Relaxed structures: P-4m2 InGaAs2(112) [zincblende (110)] on Pnma SrSnO3(001)

1 cell of InGaAs2(112) on 1 of SrSnO3(001), with [1-10] along [100]; the film is strained by −2.1% and −2.9% in the plane and +1.8% along its normal. The learned potential PET-MAD placed the film on the substrate, for up to three pairs of terminations. DFT then relaxed up to 6 Å on each side of the interface, with the rest of the substrate held and the rest of the film rigid, and the same atoms of each slab alone.

The interface (22 As, 11 Ga, 11 In, 42 O, 14 Sn and 14 Sr atoms), relaxed in r2SCAN+rVV10:
114
Lattice="5.7189 0 0 0 8.081 0 0 0 56" pbc="T T F"
O 1.72 4.113 6.724
O 1.72 8.008 6.725
O 5.391 2.02 7.301
Sr 2.829 2.022 7.441
Sr 2.865 6.062 7.644
Sn 0.104 0.051 7.809
Sn 0.104 3.989 7.808
O 5.427 6.061 7.9
O 4.044 0.218 8.862
O 4.045 3.822 8.863
O 1.123 0.256 9.53
O 1.123 3.783 9.53
O 2.738 6.06 10.175
Sn 2.858 -0.001 10.57
Sr 5.521 2.021 10.623
Sn 2.857 4.04 10.57
Sr 0.133 6.061 10.621
O 2.976 2.02 10.958
O 4.475 4.323 11.828
O 4.475 7.799 11.828
O 1.615 4.323 12.203
O 1.615 7.799 12.203
O 0.071 2.02 13.065
Sn 0 0 13.445
Sn 0 4.04 13.445
Sr 3.007 6.061 13.416
Sr 2.712 2.02 13.474
O 5.648 6.061 13.826
O 4.103 0.282 14.687
O 4.103 3.758 14.687
O 1.244 0.282 15.062
O 1.244 3.758 15.062
O 2.789 6.061 15.924
Sn 2.859 0 16.304
Sr 5.571 2.02 16.275
Sn 2.859 4.04 16.304
Sr 0.148 6.061 16.333
O 2.93 2.02 16.685
O 4.475 4.323 17.546
O 4.475 7.799 17.546
O 1.615 4.323 17.921
O 1.615 7.799 17.921
O 0.071 2.02 18.783
Sr 3.007 6.061 19.134
Sn 0 0 19.163
Sr 2.712 2.02 19.192
Sn 0 4.04 19.163
O 5.648 6.061 19.544
O 4.103 0.282 20.405
O 4.103 3.758 20.405
O 1.265 0.203 20.803
O 1.263 3.836 20.808
O 2.861 6.056 21.723
Sr 5.591 2.02 21.898
Sr 0.123 6.051 22.017
Sn 2.895 0.003 22.059
Sn 2.898 4.031 22.063
O 2.847 2.018 22.367
O 4.659 4.067 23.097
O 4.673 8.039 23.052
O 1.934 4.271 23.906
O 1.921 7.842 23.898
O 0.33 2.019 24.463
Sn 0.102 4.04 24.739
O 5.603 6.056 24.653
Sn 0.077 8.079 24.711
Sr 3.008 2.02 24.96
Sr 3.149 6.056 25.265
O 4.308 0.136 26.034
O 4.395 3.876 26.143
As 0.993 5.918 27.571
As 1.245 2.085 27.659
In 5.364 0.055 27.947
Ga 5.327 3.904 27.854
Ga 2.369 1.993 29.831
As 3.84 3.92 29.782
In 2.327 6.014 29.795
As 3.82 0.044 29.996
As 0.986 1.936 31.87
In 5.224 4.041 31.979
Ga 5.268 8.062 31.985
As 1.018 6.124 32.054
As 3.853 8.015 33.988
In 2.352 2.022 34.088
Ga 2.405 6.064 34.086
As 3.851 4.112 34.185
As 0.993 6.026 36.105
In 5.212 0.033 36.204
Ga 5.264 4.075 36.202
As 0.992 2.122 36.302
As 3.853 4.037 38.221
Ga 2.405 2.086 38.319
In 2.352 6.125 38.321
As 3.851 0.133 38.418
As 0.993 2.047 40.338
Ga 5.264 0.096 40.435
In 5.212 4.135 40.437
As 0.992 6.225 40.535
As 3.853 0.058 42.454
In 2.352 2.146 42.553
Ga 2.405 6.188 42.552
As 3.851 4.236 42.651
In 5.233 0.129 44.638
Ga 5.283 4.202 44.641
As 1.045 6.136 44.611
As 1 2.236 44.776
As 3.84 4.138 46.646
As 3.855 0.246 46.846
Ga 2.389 2.191 46.841
In 2.337 6.234 46.927
Ga 5.685 0.212 48.427
In 5.642 4.18 48.478
As 1.317 2.094 49.069
As 1.082 6.342 49.267

The strained slab of P-4m2 InGaAs2(112) [zincblende (110)] alone (22 As, 11 Ga and 11 In atoms), relaxed in r2SCAN+rVV10:
44
Lattice="5.7189 0 0 0 8.081 0 0 0 35.84" pbc="T T F"
As 1.087 5.896 6.972
As 1.333 2.09 7.162
In 5.664 8.077 7.737
Ga 5.689 3.955 7.834
In 2.351 6.027 9.298
Ga 2.394 1.971 9.394
As 3.858 3.923 9.408
As 3.863 0.035 9.58
As 1.013 1.929 11.459
In 5.259 4.046 11.604
As 1.067 6.122 11.614
Ga 5.293 8.047 11.594
As 3.87 8.012 13.585
In 2.369 2.019 13.685
Ga 2.422 6.061 13.683
As 3.868 4.108 13.782
As 1.01 6.022 15.702
In 5.229 0.029 15.801
Ga 5.281 4.071 15.799
As 1.009 2.119 15.899
As 3.87 4.033 17.818
Ga 2.422 2.082 17.916
In 2.369 6.121 17.918
As 3.868 0.13 18.015
As 1.01 2.044 19.935
Ga 5.281 0.093 20.032
In 5.229 4.132 20.034
As 1.009 6.221 20.132
As 3.87 0.055 22.051
Ga 2.422 6.185 22.149
In 2.369 2.143 22.15
As 3.868 4.232 22.248
In 5.25 0.125 24.235
Ga 5.3 4.198 24.238
As 1.062 6.133 24.208
As 1.018 2.233 24.372
As 3.857 4.134 26.243
As 3.872 0.243 26.443
Ga 2.406 2.188 26.438
In 2.354 6.23 26.524
Ga 5.702 0.208 28.024
In 5.659 4.176 28.076
As 1.334 2.09 28.666
As 1.099 6.339 28.864

The interface (22 As, 11 Ga, 11 In, 42 O, 14 Sn and 14 Sr atoms), relaxed in r2SCAN+rVV10:
114
Lattice="5.7189 0 0 0 8.081 0 0 0 56" pbc="T T F"
O 3.877 4.15 6.648
O 1.741 7.946 6.75
O 0.167 2.074 7.413
Sr 2.769 2.086 7.546
Sr 2.857 6.077 7.741
Sn 5.439 4.011 7.838
Sn 0.165 0.056 7.877
O 5.6 6.061 8.084
O 4.072 0.272 8.858
O 1.373 3.887 9.148
O 4.222 3.526 9.323
O 1.148 0.187 9.62
O 2.856 6.059 10.268
Sn 2.881 0.006 10.652
Sr 5.653 2.052 10.685
Sn 2.849 4.03 10.665
Sr 0.142 6.07 10.694
O 2.812 2.007 11.077
O 4.475 4.323 11.912
O 4.475 7.799 11.912
O 1.615 4.323 12.287
O 1.615 7.799 12.287
O 0.071 2.02 13.148
Sn 0 0 13.529
Sn 0 4.04 13.529
Sr 3.007 6.061 13.5
Sr 2.712 2.02 13.558
O 5.648 6.061 13.909
O 4.103 0.282 14.771
O 4.103 3.758 14.771
O 1.244 0.282 15.146
O 1.244 3.758 15.146
O 2.789 6.061 16.007
Sn 2.859 0 16.388
Sr 5.571 2.02 16.359
Sn 2.859 4.04 16.388
Sr 0.148 6.061 16.417
O 2.93 2.02 16.768
O 4.475 4.323 17.63
O 4.475 7.799 17.63
O 1.615 4.323 18.005
O 1.615 7.799 18.005
O 0.071 2.02 18.866
Sn 0 0 19.247
Sn 0 4.04 19.247
Sr 3.007 6.061 19.218
Sr 2.712 2.02 19.276
O 5.648 6.061 19.627
O 4.103 0.282 20.489
O 4.103 3.758 20.489
O 1.25 0.225 20.881
O 1.251 3.815 20.877
O 2.824 6.066 21.836
Sn 2.889 0.018 22.118
Sr 5.605 2.015 22.056
Sn 2.886 4.031 22.103
Sr 0.156 6.095 22.164
O 2.896 2.024 22.39
O 4.596 4.171 23.217
O 4.566 7.977 23.298
O 1.799 4.205 23.873
O 1.774 7.913 23.866
O 0.183 2.021 24.591
Sr 2.998 2.004 24.887
Sn 0.044 4.04 24.896
Sr 3.161 6.066 24.896
O 5.71 6.064 24.866
Sn 0.065 0.009 24.992
O 4.15 0.108 26.149
O 4.171 3.913 26.051
As 1.865 6.16 27.649
As 1.683 1.839 27.711
Ga 3.353 0.021 27.887
In 3.248 3.958 27.972
As 4.828 0.029 29.836
Ga 0.578 1.947 29.892
In 0.597 6.008 29.891
As 4.833 3.89 30.017
As 1.975 2.014 31.923
Ga 3.427 3.958 32.031
In 3.455 7.991 32.034
As 1.956 5.896 32.116
As 4.831 4.008 34.041
In 0.613 1.92 34.141
Ga 0.56 5.959 34.139
As 4.832 7.912 34.239
As 1.972 5.998 36.158
In 3.472 3.91 36.257
Ga 3.419 7.949 36.255
As 1.973 1.82 36.355
As 4.831 7.987 38.274
Ga 0.56 1.857 38.372
In 0.613 5.899 38.374
As 4.832 3.809 38.471
As 1.972 1.895 40.391
Ga 3.419 3.846 40.488
In 3.472 7.888 40.49
As 1.973 5.799 40.588
As 4.831 3.885 42.507
In 0.613 1.796 42.606
Ga 0.56 5.835 42.605
As 4.832 7.788 42.704
In 3.45 3.814 44.691
As 1.92 5.887 44.664
Ga 3.401 7.822 44.694
As 1.964 1.706 44.829
As 4.843 7.886 46.699
Ga 0.576 1.751 46.894
As 4.829 3.696 46.899
In 0.628 5.79 46.98
Ga 2.998 3.731 48.48
In 3.042 7.844 48.531
As 1.648 1.849 49.122
As 1.883 5.681 49.32
